Relaxed structures from a DFT study of interstitial C near the interface of SiO2 on the polar faces of 4H-SiC

They can include metastable forms and reference structures, such as a clean host or a free molecule. Learned potentials proposed many of the starting structures, and made any amorphous part.

A periodic cell (C183H16O126Si240, charge -2), relaxed in HSE06:
565
Lattice="10.6704 11.089 0 -11.524 11.089 0 -0.8096 0.6209 25.9901" pbc="T T T"
C 3.643 15.712 0.514
C 4.04 4.619 0.621
C 6.138 6.848 0.749
C -4.929 6.854 0.711
C 3.16 7.619 0.658
C -2.823 9.038 0.7
C 8.265 9.008 0.725
C 7.546 12.13 0.747
C -6.608 12.721 0.663
C 4.515 12.716 0.672
C 0.543 16.377 0.745
C 2.742 18.687 0.657
C 1.905 2.333 0.839
C -1.053 3.036 0.796
C 1.067 5.255 0.752
C -1.864 6.043 0.778
C 0.192 8.276 0.818
C -5.794 9.807 0.8
C 5.31 9.81 0.809
C -8.781 10.532 0.786
C 2.316 10.566 0.796
C -0.67 11.199 0.785
C 10.424 11.178 0.79
C -3.563 12.127 0.756
C 1.463 13.467 0.789
C -1.508 14.134 0.819
C -4.496 14.97 0.795
C 6.621 14.971 0.794
C -2.343 17.148 0.828
C -0.243 19.362 0.833
Si 3.208 13.978 1.249
Si 2.328 16.924 1.19
Si 2.782 5.821 1.255
Si -3.209 7.305 1.319
Si -6.216 8.076 1.343
Si -4.067 10.321 1.288
Si 7.04 10.317 1.284
Si -4.952 13.259 1.349
Si -7.955 13.978 1.25
Si -5.827 16.188 1.302
Si 5.325 16.209 1.301
Si 0.686 3.523 1.397
Si -2.324 4.302 1.38
Si -0.163 6.529 1.401
Si 4.87 8.074 1.354
Si 1.899 8.81 1.365
Si -1.108 9.486 1.379
Si -7.073 11.046 1.363
Si 4.04 11.034 1.382
Si 1.032 11.748 1.407
Si -10.044 11.784 1.381
Si 6.184 13.258 1.366
Si 0.179 14.661 1.41
Si -2.801 15.4 1.402
Si -3.692 18.393 1.368
Si 1.468 19.899 1.367
Si -1.545 20.577 1.395
Si -1.896 12.446 1.518
Si 9.227 12.444 1.503
Si -0.657 17.663 1.457
C 2.328 16.916 3.141
C 2.768 5.85 3.197
C -3.205 7.307 3.216
C -6.214 8.061 3.227
C 4.88 8.068 3.244
C -4.061 10.303 3.204
C 7.04 10.306 3.207
C -4.929 13.231 3.248
C -7.889 13.976 3.219
C 3.199 13.98 3.178
C -5.785 16.191 3.228
C 5.307 16.192 3.203
C 0.621 3.603 3.298
C -2.349 4.35 3.262
C -0.201 6.558 3.279
C 1.909 8.803 3.255
C -1.093 9.514 3.265
C -7.062 11.027 3.252
C 4.04 11.031 3.262
C -10.057 11.72 3.294
C 1.043 11.753 3.284
C 9.184 12.468 3.343
C 6.175 13.234 3.252
C 0.196 14.69 3.286
C -2.787 15.437 3.279
C -0.645 17.648 3.31
C -3.646 18.396 3.255
C 1.482 19.876 3.255
C -1.524 20.594 3.28
C -1.919 12.468 3.352
Si 2.351 4.113 3.839
Si -3.645 5.585 3.843
Si 4.461 6.33 3.849
Si -4.495 8.558 3.827
Si 6.595 8.564 3.843
Si 4.891 14.469 3.848
Si 1.919 15.204 3.833
Si 4.027 17.421 3.826
Si 0.228 1.883 3.924
Si -0.635 4.835 3.891
Si 1.506 7.063 3.868
Si -1.497 7.785 3.87
Si -7.488 9.303 3.868
Si 3.611 9.298 3.878
Si 0.622 10.018 3.887
Si -2.369 10.74 3.903
Si 8.734 10.744 3.904
Si -5.358 11.513 3.863
Si 5.752 11.511 3.869
Si -8.345 12.264 3.864
Si 2.763 12.26 3.866
Si -0.216 12.977 3.935
Si -3.231 13.713 3.894
Si 7.886 13.716 3.888
Si -6.216 14.47 3.86
Si -1.081 15.923 3.902
Si -4.091 16.673 3.867
Si 1.074 18.15 3.862
Si -1.944 18.883 3.899
Si 0.194 21.104 3.895
C -3.651 5.59 5.741
C -4.502 8.556 5.732
C 6.595 8.561 5.747
C 4.89 14.464 5.75
C 1.921 15.206 5.745
C 4.03 17.424 5.733
C 0.205 1.888 5.807
C 2.348 4.12 5.757
C -0.652 4.848 5.778
C 4.464 6.34 5.755
C 1.495 7.072 5.765
C -1.507 7.8 5.763
C -7.486 9.295 5.767
C 3.611 9.3 5.774
C 0.623 10.026 5.783
C -2.371 10.747 5.785
C 8.729 10.747 5.788
C -5.352 11.499 5.761
C 5.748 11.5 5.763
C -8.337 12.249 5.777
C 2.761 12.257 5.77
C -0.224 12.981 5.808
C -3.224 13.714 5.78
C 7.876 13.716 5.774
C -6.201 14.463 5.768
C -1.078 15.93 5.783
C -4.075 16.679 5.763
C 1.071 18.151 5.759
C -1.937 18.887 5.784
C 0.196 21.101 5.794
Si 0.645 3.622 6.377
Si -2.363 4.357 6.367
Si 2.768 5.838 6.386
Si -0.213 6.573 6.369
Si -3.226 7.321 6.352
Si -6.208 8.061 6.366
Si 4.891 8.061 6.377
Si 1.91 8.793 6.393
Si -1.084 9.523 6.394
Si -4.081 10.27 6.391
Si 7.021 10.271 6.397
Si -7.059 11.02 6.391
Si 4.042 11.02 6.393
Si -10.039 11.746 6.404
Si 1.058 11.751 6.406
Si -1.944 12.477 6.386
Si 9.16 12.478 6.383
Si -4.936 13.22 6.381
Si 6.166 13.221 6.375
Si -7.906 13.973 6.388
Si 3.192 13.975 6.389
Si 0.217 14.711 6.385
Si -2.794 15.443 6.378
Si -5.787 16.192 6.369
Si 5.309 16.195 6.355
Si 2.34 16.925 6.385
Si -0.64 17.66 6.375
Si -3.656 18.409 6.367
Si 1.484 19.878 6.393
Si -1.51 20.611 6.404
C -2.365 4.355 8.249
C -0.21 6.58 8.247
C -3.232 7.329 8.233
C 5.303 16.198 8.242
C -3.659 18.419 8.245
C 0.646 3.624 8.26
C 2.763 5.841 8.286
C -6.206 8.06 8.265
C 4.892 8.064 8.273
C -9.185 8.791 8.286
C 1.91 8.797 8.284
C -1.083 9.531 8.282
C -4.08 10.275 8.287
C 7.018 10.277 8.292
C -7.058 11.015 8.291
C 4.039 11.02 8.292
C -10.042 11.753 8.298
C 1.056 11.757 8.297
C -1.944 12.475 8.261
C 9.152 12.475 8.259
C -4.938 13.209 8.267
C 6.158 13.212 8.261
C -7.906 13.969 8.291
C 3.191 13.971 8.29
C 0.222 14.714 8.265
C -2.789 15.441 8.259
C -5.792 16.198 8.254
C 2.337 16.926 8.285
C -0.635 17.667 8.253
C -1.511 20.619 8.291
Si -1.054 3.102 8.841
Si -1.931 6.112 8.818
Si -1.48 14.19 8.85
Si -4.53 14.941 8.838
Si 6.569 14.944 8.831
Si -2.358 17.201 8.827
Si 1.055 5.343 8.903
Si -4.929 6.828 8.882
Si -7.904 7.562 8.915
Si 3.193 7.566 8.912
Si 0.202 8.298 8.897
Si -2.798 9.042 8.897
Si -5.785 9.78 8.919
Si 5.313 9.783 8.922
Si -8.761 10.519 8.915
Si 2.336 10.521 8.915
Si -11.758 11.263 8.906
Si -0.661 11.262 8.905
Si -3.647 12.002 8.915
Si 7.452 12.004 8.913
Si -6.637 12.735 8.938
Si 4.461 12.738 8.939
Si -9.611 13.486 8.918
Si 1.487 13.487 8.925
Si -7.486 15.693 8.913
Si 3.612 15.694 8.915
Si 0.63 16.432 8.912
Si -5.357 17.918 8.891
Si -0.225 19.387 8.903
Si -3.225 20.132 8.905
C -1.046 3.09 10.701
C -1.934 6.119 10.667
C -1.468 14.18 10.711
C -4.538 14.933 10.689
C 6.557 14.935 10.682
C -2.359 17.208 10.676
C 1.053 5.341 10.81
C -4.929 6.829 10.781
C -7.901 7.565 10.822
C 3.197 7.572 10.814
C 0.196 8.294 10.788
C -2.8 9.043 10.794
C -5.785 9.781 10.825
C 5.312 9.785 10.827
C -8.766 10.521 10.805
C 2.331 10.526 10.804
C -11.764 11.272 10.799
C -0.666 11.272 10.797
C -3.643 12.009 10.827
C 7.453 12.011 10.824
C -9.613 13.495 10.823
C 1.484 13.498 10.831
C -7.482 15.695 10.818
C 3.614 15.697 10.823
C 0.627 16.43 10.823
C -5.356 17.919 10.788
C -0.23 19.382 10.794
C -3.227 20.133 10.8
C -6.639 12.734 10.867
C 4.456 12.739 10.869
Si -2.364 4.352 11.082
Si -2.789 15.441 11.09
Si -1.509 1.425 11.446
Si 0.603 3.618 11.437
Si -5.323 5.092 11.383
Si 2.768 5.846 11.429
Si -0.256 6.559 11.386
Si -3.213 7.297 11.38
Si -9.197 8.798 11.418
Si 1.899 8.8 11.411
Si -1.082 9.54 11.389
Si -4.075 10.278 11.435
Si 7.022 10.28 11.437
Si -10.05 11.763 11.4
Si 1.047 11.764 11.404
Si -4.917 13.251 11.45
Si 6.181 13.253 11.446
Si -5.751 16.18 11.383
Si -0.683 17.649 11.397
Si -3.64 18.387 11.387
Si -1.509 20.63 11.393
Si -6.195 8.059 11.46
Si 4.902 8.062 11.459
Si -7.073 10.995 11.479
Si 4.024 10.998 11.479
Si -1.935 12.512 11.45
Si -7.919 13.986 11.486
Si 3.176 13.99 11.498
Si 0.179 14.709 11.455
Si 2.34 16.931 11.451
C -2.358 4.337 12.805
C -2.784 15.426 12.813
C -5.278 5.082 13.264
C 2.788 5.865 13.32
C -0.286 6.53 13.286
C -3.196 7.268 13.275
C -9.218 8.796 13.294
C 1.878 8.797 13.284
C -1.081 9.557 13.258
C -4.078 10.28 13.322
C 7.02 10.281 13.326
C -10.047 11.766 13.257
C 1.049 11.767 13.261
C -5.706 16.172 13.264
C -0.712 17.62 13.3
C -3.623 18.357 13.283
C -1.507 20.646 13.262
C -1.514 1.452 13.422
C 0.562 3.623 13.38
C -6.18 8.055 13.403
C 4.918 8.059 13.401
C -7.077 10.98 13.405
C 4.02 10.982 13.404
C -1.942 12.541 13.426
C -4.904 13.269 13.385
C 6.196 13.269 13.377
C -7.938 14.007 13.441
C 0.137 14.715 13.409
C 2.359 16.948 13.355
C 3.156 14.013 13.461
Si -0.9 4.79 13.828
Si -3.456 5.435 13.783
Si -1.501 7.813 13.838
Si -1.331 15.881 13.842
Si -3.886 16.525 13.787
Si -1.929 18.904 13.846
Si -2.739 2.881 13.864
Si -6.541 6.299 13.916
Si 4.55 6.301 13.903
Si 1.424 7.068 13.871
Si -4.435 8.526 13.949
Si -10.48 10.048 13.878
Si 0.617 10.046 13.877
Si -2.369 10.774 13.921
Si 8.73 10.776 13.923
Si -3.169 13.97 13.871
Si 0.995 18.161 13.892
Si 0.226 1.875 13.977
Si 2.252 4.197 13.977
Si 6.663 8.528 13.956
Si -7.542 9.216 14.037
Si 3.552 9.216 14.031
Si -5.354 11.519 13.966
Si 5.744 11.522 13.963
Si -8.365 12.237 13.954
Si 2.733 12.238 13.957
Si -0.204 12.962 13.989
Si -6.18 14.508 13.956
Si 4.923 14.505 13.955
Si 1.818 15.288 14.039
C -2.37 4.404 15.122
C -2.805 15.496 15.129
H 1.268 7.137 15.317
H 0.84 18.231 15.34
O -6.303 6.165 15.546
O 4.766 6.174 15.533
O -1.564 7.943 15.468
O -10.433 10.22 15.522
O 0.667 10.216 15.521
O -1.988 19.037 15.477
O 0.424 1.666 15.638
O 2.003 4.51 15.569
O -4.113 8.561 15.579
O 6.989 8.566 15.586
O 3.309 8.945 15.648
O -2.365 10.511 15.55
O 8.734 10.516 15.553
O -5.452 11.529 15.583
O 5.648 11.55 15.58
O -8.58 12.121 15.584
O 2.519 12.121 15.585
O -0.007 12.746 15.65
O -6.04 14.735 15.587
O 5.087 14.723 15.585
O -7.771 8.944 15.657
O 1.557 15.588 15.653
Si -2.62 9.002 16.113
Si -3.041 20.098 16.123
H -2.383 4.443 16.207
Si -10.006 11.641 16.211
Si 1.097 11.635 16.211
H -2.824 15.537 16.213
Si -6.378 16.022 16.512
Si 4.754 16.006 16.512
Si 2.349 5.147 17.013
H -0.724 1.793 17.069
O 2.39 6.763 17.072
Si -8.042 8.271 17.125
Si 3.045 8.251 17.108
Si 5.773 11.847 17.148
Si -5.319 11.87 17.143
H -1.144 12.859 17.113
Si 1.969 16.238 17.088
O 2.023 17.852 17.091
O -4.085 12.894 17.312
O 6.999 12.863 17.37
O -7.699 15.695 17.38
O 3.444 15.662 17.39
O -5.296 16.395 17.642
O -4.84 5.283 17.65
O -2.378 8.953 17.68
O -6.654 12.6 17.703
O 4.432 12.568 17.717
O -2.786 20.054 17.691
O 4.504 8.179 17.785
O -6.607 8.252 17.849
O -9.896 11.498 17.811
O 1.219 11.505 17.809
O -1.101 1.549 17.922
O 6.021 10.408 17.857
O -5.061 10.451 17.892
O -1.535 12.659 17.971
O 1.354 4.496 18.091
O -9.068 9.105 18.057
O 2.059 9.11 18.062
O 1.073 15.698 18.32
Si -2.944 13.293 18.384
Si 8.178 13.256 18.405
O -2.398 3.791 18.501
O -2.817 14.916 18.478
Si 5.538 9.069 18.634
O -2.201 6.495 18.692
Si -5.551 9.126 18.689
O -2.589 17.61 18.734
Si -2.746 8.003 18.928
Si -9.644 10.336 18.942
Si 1.454 10.334 18.938
Si -3.156 19.115 18.948
O 6.756 8.09 19.034
O -4.355 8.106 19.053
Si 4.1 13.313 19.121
Si -7.033 13.355 19.093
Si -5.235 5.039 19.245
O -8.6 13.714 19.168
Si -5.688 16.169 19.244
O 2.54 13.702 19.258
O -6.115 14.625 19.386
O 5.028 14.58 19.402
Si 1.785 3.73 19.467
Si -2.418 5.086 19.479
Si -2.851 16.19 19.483
O 0.027 10.066 19.629
Si 1.445 14.814 19.642
H -6.283 5.942 19.712
H -6.711 17.091 19.717
O -0.375 21.128 19.675
O -3.408 12.644 19.788
O 7.788 12.574 19.817
O 4.816 9.55 19.976
O 0.479 3.006 20.085
O -3.895 5.225 20.129
O -6.223 9.626 20.057
O -4.331 16.325 20.115
O -2.078 8.618 20.239
O -8.599 10.673 20.15
O 2.486 10.673 20.162
O -6.62 12.312 20.241
O 4.516 12.251 20.25
O 0.084 14.122 20.174
O -2.517 19.747 20.272
O 2.31 4.854 20.492
O -1.312 4.886 20.621
O -1.76 15.955 20.642
Si -7.066 10.842 20.696
Si 4.042 10.773 20.666
Si -1.056 9.736 20.789
Si -1.441 20.803 20.848
O 2.011 15.748 20.866
Si -0.459 3.653 21.252
O -1.933 11.014 21.253
Si -2.901 12.311 21.281
Si 8.289 12.307 21.328
Si -0.951 14.708 21.289
O 9.277 11.016 21.363
O -1.498 2.519 21.744
O 1.063 6.848 21.681
O -1.986 13.573 21.739
O 0.636 17.78 21.766
Si 1.776 5.399 21.941
O -0.299 9.096 22.048
O -0.673 20.076 22.075
O 4.545 10.705 22.198
O -4.215 12.124 22.222
O 6.946 12.073 22.231
Si 1.241 16.331 22.177
O 0.559 4.318 22.33
O -6.636 10.843 22.255
O -0.008 15.311 22.478
Si 0.2 7.72 22.724
Si -0.235 18.7 22.777
O 3.062 5.593 22.852
Si 5.647 11.528 23.076
Si -5.521 11.682 23.113
O -1.098 6.836 23.167
O -1.553 17.851 23.221
O 2.137 16.557 23.501
O 4.791 12.627 23.865
O -6.291 12.876 23.862
O 1.085 8.161 24.001
O -2.212 4.433 24.1
O -2.699 15.549 24.145
O 0.709 18.937 24.07
O -1.382 1.963 24.315
O -5.997 5.992 24.323
O -7.18 8.147 24.293
O 3.912 8.217 24.296
O -4.439 8.293 24.308
O -2.419 10.436 24.34
O 6.178 10.613 24.275
O -4.975 10.724 24.292
O -8.859 12.524 24.317
O -1.73 13.145 24.348
O -7.912 14.817 24.302
O 3.738 14.783 24.252
O -4.905 19.272 24.343
Si -1.364 5.836 24.413
O -8.766 10.043 24.362
O 2.459 10.184 24.42
O -11.12 11.18 24.366
O 0.009 11.248 24.369
O 2.183 12.714 24.409
O -2.823 21.401 24.382
Si 3.236 5.276 24.525
O -6.667 17.025 24.482
Si -1.934 16.959 24.508
O 1.506 5.726 24.552
Si 3.28 16.254 24.619
Si -5.779 7.517 24.84
Si -8.676 8.512 24.801
Si 2.425 8.601 24.793
Si -3.818 9.738 24.837
Si 3.66 13.288 24.78
Si -7.558 13.364 24.768
Si 5.235 7.443 24.869
Si 7.292 9.61 24.858
Si -9.62 11.274 24.937
Si 1.507 11.347 24.947
Si -1.457 11.645 24.913
Si 9.62 11.584 24.924
Si -2.274 3.103 25.061
Si -2.715 14.209 25.088
H 0.286 4.317 25.246
C 0.309 5.421 25.241
O -0.527 16.733 25.325
O -2.393 6.72 25.35
O -4.038 13.199 25.371
O 7.014 13.243 25.364
O -2.95 17.865 25.388
H -0.616 8.867 25.713
H -6.641 10.441 25.698
H 4.466 10.435 25.707
H 0.567 14.095 25.686
H -5.317 15.603 25.689
H 5.837 15.57 25.691
H -1.073 19.942 25.729
